Relaxed point defects in HfSc2Ir (Cmcm)

Each is one defect in a periodic cell, named by the atoms that it adds and removes. Nearby atoms may have rearranged, and its site needn't be the most stable one. Unless it was free, the lattice is the bulk crystal's, which may come from another functional.

One interstitial He atom (HeHf4Ir4Sc8), relaxed in r2SCAN with the lattice free:
17
Lattice="6.8325 0.002 -0.0005 5.1229 -5.5412 -0.1323 10.2497 -0.2099 -9.037" pbc="T T T"
He 15.419 -4.086 -8.836
Sc 11.994 -1.765 -8.377
Sc 15.412 -1.702 -8.36
Hf 18.828 -4.996 -6.941
Hf 15.413 -5.028 -6.817
Ir 10.302 -2.993 -6.663
Ir 13.692 -3.001 -6.675
Sc 8.567 -1.641 -5.049
Sc 12.01 -1.633 -5.031
Sc 10.296 -4.178 -4.072
Sc 13.701 -4.197 -4.068
Ir 12.002 -2.831 -2.469
Ir 8.577 -2.796 -2.448
Hf 3.482 -0.834 -2.203
Hf 6.849 -0.828 -2.198
Sc 6.941 -4.075 -0.781
Sc 10.224 -4.068 -0.781
